Relaxed structures: amorphous Na34Al31Si20Mg15 oxide

A learned potential made each cell by melting and quenching, and DFT then relaxed it at 0 K.

A cell of the glass, with its volume free (Al14Mg7Na16O54Si9), relaxed in r2SCAN+rVV10:
100
Lattice="10.753 0 0 0 10.753 0 0 0 10.753" pbc="T T T"
Na 2.191 0.005 0.265
Si 2.858 3.024 0.359
O 9.769 2.678 0.51
Na 1.087 6.383 0.492
O 6.245 5.565 0.574
Si 3.505 8.056 0.56
Na 5.434 10.698 0.609
O 4.263 3.568 0.952
O 7.109 2.959 1.086
O 7.243 9.405 1.062
Na 8.602 5.811 1.168
O 2.042 2.036 1.33
Al 5.854 4.147 1.501
O 3.288 6.65 1.52
Si 8.625 2.583 1.625
O 4.077 9.138 1.632
Na 5.969 7.565 1.983
O 8.599 1.051 2.216
Na 0.498 3.736 2.242
Na 10.348 9.968 2.293
Al 7.468 10.481 2.44
O 0.968 6.821 2.749
O 1.872 10.416 2.7
O 5.973 0.635 2.794
O 8.95 3.658 2.834
Al 2.067 1.374 2.931
Si 2.56 6.608 3.012
Al 3.219 9.437 3.169
O 5.777 4.373 3.265
O 3.666 1.927 3.497
O 9.034 6.922 3.725
O 0.838 2.155 3.806
O 2.793 5.204 3.826
O 8.008 9.574 3.803
Na 7.206 2.612 3.913
O 3.123 7.843 3.869
Si 4.892 0.935 3.994
Mg 4.1 3.741 4.239
Al 10.681 6.916 4.227
O 6.332 7.141 4.224
O 4.218 10.26 4.334
Al 7.877 7.973 4.524
Mg 9.429 4.262 4.612
Al 6.236 5.457 4.595
O 0.261 5.278 4.827
O 5.616 1.78 5.153
Al 1.877 5.064 5.447
O 0.379 8.079 5.434
Al 0.894 2.19 5.523
O 7.684 4.805 5.486
Na 4.59 8.373 5.517
Na 7.142 10.747 5.498
O 4.939 5.015 5.715
O 9.937 2.722 5.862
O 2.18 3.394 5.905
O 1.044 0.578 6.244
O 7.925 8.354 6.251
Na 9.836 9.701 6.501
O 2.263 6.253 6.657
Na 4.648 2.815 6.904
Al 1.288 7.693 6.875
Si 7.933 4.865 7.134
O 5.676 9.956 7.093
O 2.436 9.113 7.254
O 8.67 0.863 7.418
Si 9.355 2.339 7.363
Al 4.965 5.685 7.361
O 3.256 0.926 7.542
O 9.259 5.669 7.463
Al 6.755 8.635 7.483
Si 1.915 10.71 7.459
O 8.037 3.307 7.627
O 5.351 7.441 7.638
O 6.683 5.409 7.987
Mg 6.849 0.457 8.133
Na 2.18 3.841 8.206
O 0.146 7.694 8.282
O 10.523 2.681 8.419
Mg 4.23 8.933 8.412
O 4.228 4.642 8.475
O 5.535 1.68 8.783
O 1.1 10.668 8.847
Al 9.622 6.586 8.912
Si 4.063 1.069 8.968
O 7.349 9.525 8.959
Na 6.322 3.602 9.484
Mg 0.586 8.988 9.639
Mg 6.317 6.625 9.697
O 4.045 10.401 9.698
Na 10.029 0.876 9.812
O 3.129 2.124 9.782
O 8.186 7.294 9.774
Mg 10.672 3.787 10.011
O 10.147 5.581 10.208
O 4.586 7.671 10.178
Na 3.837 5.45 10.424
Al 8.224 8.985 10.394
O 1.825 4.196 10.67
O 2.059 8.395 10.725
O 9.847 9.512 10.715

A cell of the glass, with its volume free (Al15Mg7Na15O55Si9), relaxed in r2SCAN+rVV10:
101
Lattice="11.0503 0 0 0 11.0503 0 0 0 11.0503" pbc="T T T"
O 7.102 4.474 0.37
Al 8.624 7.608 0.424
O 2.567 6.711 0.581
Na 10.126 10.746 0.842
O 4.55 4.751 0.85
O 6.926 7.208 0.887
O 3.922 1.072 1.027
O 9.514 6.211 1.044
Na 0.573 7.876 1.028
Si 5.324 0.241 1.056
O 5.06 9.687 1.065
Na 7.591 2.314 1.349
Al 6.14 5.607 1.323
Si 3.538 5.856 1.536
O 9.341 8.807 1.52
O 4.743 6.725 2.223
Mg 5.867 8.339 2.218
O 0.936 10.239 2.155
Na 4.132 2.884 2.334
Na 3.208 10.075 2.448
O 6.083 0.605 2.518
Al 8.724 5.641 2.49
O 2.658 5.104 2.696
O 7.007 5.188 2.842
O 9.5 4.208 3.041
Si 8.979 8.625 3.082
O 7.468 9.196 3.229
O 0.999 7.881 3.4
Na 0.313 5.673 3.541
Si 0.587 9.478 3.532
O 9.027 7.067 3.565
Al 6.395 10.468 3.8
O 5.02 9.253 3.945
O 10.02 9.544 3.936
Al 3.462 5.254 4.222
O 4.916 4.168 4.365
Al 6.517 5.068 4.563
Al 9.268 3.699 4.672
O 3.578 6.844 4.896
O 1.443 9.911 4.888
O 9.277 1.988 5.007
O 6.375 6.722 5.02
Al 5.07 7.839 5.1
Mg 1.995 7.977 5.077
O 6.786 0.062 5.329
O 2.572 4.08 5.265
O 10.749 4.299 5.419
O 7.712 4.137 5.501
Na 8.522 7.456 5.801
Al 4.165 3.441 5.898
Na 4.417 10.675 5.863
Al 1.084 3.485 6.036
O 0.622 1.751 6.275
Si 10.035 1.604 6.36
O 3.761 1.842 6.391
O 5.03 8.624 6.637
O 9.696 0.054 6.685
Mg 0.921 10.576 6.72
Al 7.871 10.876 6.653
O 1.637 7.459 6.834
O 4.827 4.462 7.038
Na 2.996 5.809 7.13
Mg 7.347 2.921 7.318
O 7.944 9.251 7.286
O 10.097 6.977 7.459
O 9.456 2.514 7.629
O 1.321 4.142 7.643
Na 10.139 4.777 7.575
O 2.706 10.846 7.56
Al 6.359 8.609 7.794
O 7.268 0.941 7.916
Si 3.401 1.203 7.874
Si 0.452 7.649 7.919
O 0.264 9.26 8.065
Na 3.351 8.749 8.172
O 6.753 7.002 8.317
Mg 5.538 5.547 8.409
Mg 8.615 6.9 8.711
O 4.713 1.21 8.775
Mg 9.554 9.763 8.76
O 2.429 2.095 8.862
O 6.662 3.899 8.896
O 5.806 9.703 9.027
Si 1.523 3.424 9.076
O 3.964 6.582 9.112
Al 6.158 0.339 9.195
O 1.021 6.976 9.336
Al 9.788 1.946 9.37
O 8.909 5.145 9.444
O 10.05 0.306 9.749
O 0.164 2.924 9.767
Al 2.496 6.215 9.934
Si 7.826 4.106 10.027
O 8.991 8.295 9.951
O 2.219 4.471 10.076
Na 4.715 2.98 10.271
O 8.57 2.693 10.358
Na 5.335 8.091 10.445
Na 2.019 0.752 10.839
Na 10.702 4.905 10.82
O 6.335 0.77 10.922

A cell of the glass, with its volume free (Al14Mg7Na16O54Si9), relaxed in r2SCAN+rVV10:
100
Lattice="11.0448 0 0 0 11.0448 0 0 0 11.0448" pbc="T T T"
Na 2.296 4.37 0.144
O 3.033 7.457 0.06
O 7.188 0.207 0.174
Si 2.749 0.873 0.227
Mg 4.009 9.223 0.198
O 1.121 0.714 0.518
Na 6.412 3.611 1.052
O 4.344 4.521 1.156
O 8.052 9.077 1.224
Na 8.793 5.642 1.268
Al 9.764 8.734 1.353
O 3.487 0.943 1.651
Mg 2.947 7.513 2.074
Al 0.63 0.578 2.177
O 3.902 9.193 2.168
O 10.519 10.156 2.221
O 9.933 7.256 2.263
Na 6.106 8.176 2.275
O 0.716 4.927 2.49
O 0.441 2.266 2.638
Si 4.057 4.573 2.7
O 7.874 4.412 2.84
Al 3.442 10.735 2.882
O 1.314 7.884 2.971
Na 7.965 10.558 3.059
O 2.862 3.522 3.197
O 3.672 6.082 3.183
Al 0.202 6.513 3.17
Si 1.207 3.575 3.283
O 1.675 10.71 3.268
Al 0.562 9.352 3.495
O 5.386 4.171 3.681
Na 9.448 2.951 3.804
Si 6.943 4.722 4.083
O 4.225 0.162 4.303
O 6.796 9.014 4.324
O 6.576 6.316 4.439
O 8.944 0.903 4.567
Na 4.561 2.268 4.647
O 0.754 3.582 4.841
O 0.116 6.313 4.886
O 10.677 9.347 4.94
Mg 4.389 6.132 4.967
Mg 5.176 9.9 5.17
Si 6.494 7.761 5.309
O 7.573 4.077 5.444
O 4.853 7.898 5.53
Al 9.953 10.809 5.543
Al 0.467 4.969 5.901
O 6.243 1.532 6.043
Na 9.547 7.488 6.036
Al 7.93 1.111 6.059
O 4.241 4.863 6.304
O 0.128 0.489 6.574
O 8.539 10.556 6.608
O 7.297 7.787 6.691
Na 1.78 2.164 6.863
Al 8.63 3.918 6.869
O 10.088 4.815 6.909
O 8.947 2.191 7.056
Na 5.826 3.655 7.132
Na 0.657 9.136 7.086
O 5.335 10.121 7.087
O 1.631 4.86 7.223
Al 5.493 0.755 7.455
Na 3.902 8.57 7.629
Al 3.301 5.115 7.708
Mg 7.189 9.661 7.658
Al 10.323 1.272 7.908
O 4.157 1.742 8.026
O 7.658 4.421 8.238
O 9.932 8.06 8.206
O 6.879 0.681 8.508
O 0.206 2.533 8.65
Mg 0.199 4.441 8.616
O 3.6 6.603 8.638
Na 7.739 6.855 8.653
O 1.777 8.404 8.867
O 3.914 4.121 9.031
O 10.107 11.036 9.136
Al 9.592 9.384 9.282
Si 4.165 2.587 9.436
O 7.845 9.232 9.531
Si 2.384 7.128 9.617
Mg 10.633 6.958 9.667
Si 8.202 4.374 9.796
O 9.696 5.103 9.83
O 1.252 5.934 9.802
Al 7.04 1.484 10.021
Na 1.064 10.113 10.023
O 5.551 2.396 10.232
O 8.254 2.79 10.307
O 2.903 2.264 10.429
Na 5.03 5.8 10.436
O 3.208 10.688 10.362
Na 10.397 1.864 10.627
O 7.228 5.287 10.686
O 10.345 8.628 10.753
O 5.811 8.805 11.022
Si 7.169 9.637 10.994

A cell of the glass, with its volume free (Al14Mg7Na16O56Si10), relaxed in r2SCAN+rVV10:
103
Lattice="10.9349 0 0 0 10.9349 0 0 0 10.9349" pbc="T T T"
O 0.448 2.266 0.242
O 1.912 10.933 0.214
O 5.007 1.101 0.363
Si 4.583 2.664 0.415
O 6.707 8.128 0.448
Mg 6.946 0.737 0.479
Si 10.896 5.692 0.506
O 1.382 4.849 0.642
O 2.985 2.841 0.724
Na 3.009 6.609 0.694
Na 0.98 8.908 0.712
O 6.949 5.189 0.761
O 7.615 2.55 0.878
Na 8.818 9.185 0.884
Si 0.781 0.801 1.046
O 9.739 4.816 1.238
O 10.434 10.78 1.199
O 10.774 7.026 1.432
Al 6.77 6.762 1.532
Na 4.723 8.95 1.638
O 5.294 3.417 1.706
Si 6.969 3.805 1.675
O 7.634 10.702 1.952
O 2.566 8.271 2.122
Na 9.07 1.553 2.337
O 1.096 1.345 2.546
Al 9.569 6.075 2.556
O 5.403 6.871 2.599
O 8.137 7.093 2.669
Na 4.144 5.013 3.034
O 3.618 0.321 3.136
O 7.515 4.033 3.167
Na 10.79 10.388 3.506
O 5.606 9.636 3.631
Al 7.137 10.544 3.555
Si 2.344 8.006 3.661
Al 2.277 1.256 3.801
Mg 6.541 7.789 3.957
O 10.267 5.764 4.111
Na 5.179 2.209 4.155
O 2.712 6.521 4.231
Si 4.276 10.319 4.284
O 7.141 1.13 4.38
Na 9.551 3.689 4.426
O 0.908 8.324 4.426
O 2.793 2.752 4.516
O 3.35 8.973 4.63
O 7.929 9.344 4.627
Na 9.507 7.779 4.761
O 1.51 0.279 5.043
O 9.894 1.279 4.985
Mg 0.945 6.15 5.125
O 4.404 4.576 5.274
Na 6.694 4.682 5.306
O 4.44 0.289 5.564
Al 8.278 1.433 5.627
Mg 4.171 6.469 5.604
Si 3.062 3.797 5.732
O 6.15 6.948 5.665
Mg 1.835 9.476 5.914
Al 0.22 0.805 6.092
O 1.747 4.662 6.119
O 8.236 3.06 6.27
Al 7.664 9.555 6.349
O 0.009 10.048 6.78
O 8.132 0.215 6.929
O 8.855 8.396 7
O 6.087 9.384 7.076
O 3.519 3.04 7.176
O 0.373 7.344 7.187
Al 5.871 7.638 7.252
O 0.714 1.832 7.387
Mg 4.335 10.811 7.42
O 4.184 7.165 7.489
Si 10.355 8.716 7.478
O 2.753 9.519 7.604
O 6.284 3.907 7.733
Si 7.866 3.454 7.831
Na 0.041 4.193 7.753
O 5.666 1.194 8.024
Al 2.197 2.295 8.157
Al 5.005 2.786 8.242
Al 7.248 0.635 8.429
O 8.81 4.599 8.394
Al 3.427 8.293 8.621
O 3.156 1.025 8.778
O 8.059 2.142 8.812
O 6.628 7.422 8.803
Na 8.697 6.702 8.887
Na 1.071 10.706 8.939
Al 0.709 7.239 8.992
O 10.588 8.715 9.103
O 1.743 3.545 9.313
Na 6.141 5.298 9.573
O 2.255 7.508 9.668
O 4.539 9.22 9.735
Al 6.312 8.829 9.844
O 7.188 10.417 9.768
O 4.851 3.382 9.917
O 10.751 6.012 9.851
Mg 3.659 0.055 10.353
Na 9.202 3.297 10.431
Si 1.649 3.357 10.905

A cell of the glass, with its volume free (Al14Mg7Na16O54Si9), relaxed in r2SCAN+rVV10:
100
Lattice="10.9021 0 0 0 10.9021 0 0 0 10.9021" pbc="T T T"
Al 7.315 7.967 0.017
O 6.113 6.526 0.101
O 2.665 0.359 0.356
O 0.085 0.621 0.481
Mg 3.733 1.955 0.556
O 9.45 4.867 0.722
Si 9.838 6.392 0.685
Al 1.321 10.206 0.798
O 8.665 7.469 1.164
O 3.242 7.566 1.197
O 6.015 8.715 1.189
Al 5 7.26 1.301
Al 6.917 10.237 1.455
Na 7.896 3.564 1.552
O 5.788 0.636 1.746
O 0.224 6.807 1.726
Na 1.999 3.625 2.172
O 4.089 2.58 2.328
O 1.479 9.613 2.429
Na 9.927 0.988 2.457
Al 2.621 8.332 2.698
O 8.126 10.202 2.724
O 5.246 6.513 2.839
Si 5.23 1.595 2.934
Mg 8.706 8.3 2.965
Na 5.066 4.384 3.231
Si 0.4 6.488 3.33
O 0.43 4.868 3.397
O 9.173 3.114 3.511
O 6.373 2.489 3.624
O 4.111 8.941 3.557
O 0.79 2.293 3.719
O 1.786 7.188 3.771
O 4.412 0.714 4.095
Si 10.657 3.475 4.056
O 10.013 7.135 4.129
Al 5.48 7.741 4.054
O 7.173 8.041 4.104
Na 0.999 10.873 4.548
O 3.395 4.769 4.645
Mg 7.523 9.958 4.691
Na 2.872 2.429 4.775
Mg 7.893 2.418 4.813
Na 7.777 5.845 4.823
Si 4.168 10.137 4.754
O 9.432 9.516 5.391
O 5.574 9.73 5.484
O 10.562 3.971 5.608
O 4.709 7.142 5.559
O 7.956 0.727 5.731
Si 4.291 5.538 5.701
O 2.875 10.058 5.664
O 5.735 4.801 5.814
Al 9.816 7.876 5.849
Na 2.377 7.84 5.899
Na 1.663 4.622 6.043
O 8.07 3.643 6.412
O 0.01 0.722 6.505
O 8.403 7.119 6.544
Al 9.316 10.857 6.564
Na 5.922 0.781 6.846
O 2.004 2.58 6.869
O 0.343 7.769 6.852
Al 9.658 3.942 7.084
O 3.374 5.566 7.083
Al 6.588 4.131 7.152
Mg 5.34 8.581 7.172
Si 0.768 1.794 7.49
O 5.805 2.836 7.975
Na 1.375 9.719 8.024
O 10.476 2.783 8.117
O 9.713 5.37 8.1
Al 8.283 6.475 8.141
O 8.985 10.424 8.231
O 6.008 9.942 8.342
O 6.893 5.377 8.367
Mg 0.246 6.675 8.408
O 4.032 7.777 8.373
Na 3.354 3.144 8.642
Si 3.471 6.288 8.579
O 1.226 0.957 8.819
Al 7.452 10.452 9.108
O 1.971 6.263 9.187
O 4.317 5.216 9.446
O 8.03 7.65 9.363
O 7.365 1.307 9.51
Si 6.095 2.297 9.522
Na 9.593 1.286 9.627
O 4.715 1.595 9.893
Al 5.988 5.191 9.894
Na 4.216 10.148 9.879
Na 0.161 4.249 10.032
Na 9.877 9.105 9.979
O 10.589 6.85 10.243
O 1.21 9.106 10.37
Al 1.425 1.402 10.497
O 6.411 3.596 10.498
O 2.033 2.982 10.815
O 7.722 9.848 10.782
Mg 1.607 7.323 10.871

A cell of the glass, with its volume free (Al15Mg7Na15O55Si9), relaxed in r2SCAN+rVV10:
101
Lattice="11.152 0 0 0 11.152 0 0 0 11.152" pbc="T T T"
O 10.69 4.655 0.073
Al 3.529 0.636 0.166
Al 0.193 0.599 0.347
Mg 8.074 11.048 0.545
O 3.7 7.918 0.638
O 6.591 1.175 0.808
Na 2.837 3.41 1.233
Na 5.84 5.329 1.333
O 6.227 7.86 1.432
O 8.931 3.089 1.685
Al 10.417 4.014 1.71
O 3.912 0.811 1.895
Si 4.582 7.881 1.978
O 8.008 9.812 1.994
O 0.101 0.479 2.097
Al 5.548 1.373 2.242
O 0.779 3.283 2.329
O 8.789 7.333 2.269
Si 7.501 8.356 2.374
O 5.815 3.093 2.525
Al 7.562 3.436 2.712
O 4.384 6.546 2.832
O 7.52 5.171 2.888
O 4.375 9.229 2.918
O 10.21 5.228 3.059
Al 0.57 1.712 3.19
Na 10.039 10.001 3.203
Mg 3.107 10.773 3.202
Si 8.804 6.057 3.333
O 5.983 0.547 3.774
Na 4.582 4.7 3.918
O 6.938 8.247 3.866
O 1.978 1.125 4.113
Mg 0.555 4.229 4.166
Mg 5.766 9.782 4.215
O 7.837 2.793 4.345
O 10.749 2.476 4.432
O 2.496 4.479 4.741
Na 3.312 7.887 4.672
O 8.636 6.51 4.873
O 2.577 9.996 4.917
Al 6.947 1.374 4.966
O 0.005 10.855 5.178
Al 9.298 2.316 5.297
Si 1.586 0.038 5.393
O 8.53 0.674 5.456
Al 7.761 8.124 5.49
O 9.266 8.999 5.486
Na 2.996 2.491 5.85
O 6.462 9.409 5.949
O 0.272 4.861 6.045
Na 10.629 7.212 6.034
Al 1.939 5.329 6.125
Al 9.69 10.548 6.096
Na 7.679 4.925 6.275
O 1.86 7.126 6.3
O 6.1 1.961 6.356
O 1.857 0.749 6.799
O 9.251 3.174 6.776
O 4.353 7.647 6.938
O 7.267 7.44 7.152
Al 10.342 4.395 7.333
Al 5.78 8.592 7.394
Si 2.963 7.071 7.535
Na 7.376 0.216 7.638
O 2.946 5.374 7.597
O 9.563 5.873 7.715
Si 5.681 2.603 7.781
O 9.65 10.874 7.778
O 4.085 2.718 7.874
O 6.324 4.132 8.012
Na 3.578 0.41 8.136
O 5.428 10.278 8.074
Na 0.073 1.329 8.194
Al 8.403 6.92 8.416
O 0.036 3.8 8.728
O 6.328 1.711 8.987
O 2.605 7.619 8.999
Mg 3.402 4.105 9.103
O 9.28 8.051 9.377
O 5.666 8.279 9.401
Mg 9.286 9.944 9.388
Si 6.318 4.858 9.515
O 7.444 5.982 9.581
Si 5.718 9.922 9.635
Na 10.972 6.538 9.736
O 4.811 5.363 9.86
Mg 4.203 7.196 10.103
O 7.265 10.238 10.07
Si 0.501 3.68 10.283
O 2.023 4.114 10.424
Na 8.873 3.14 10.523
O 4.512 10.553 10.516
Al 5.904 2.145 10.646
Na 2.307 9.187 10.58
O 0.057 2.179 10.709
O 6.656 3.756 10.678
O 4.164 2.196 10.783
Na 7.548 7.909 10.788
O 9.899 10.943 10.921
O 1.869 0.145 11.069
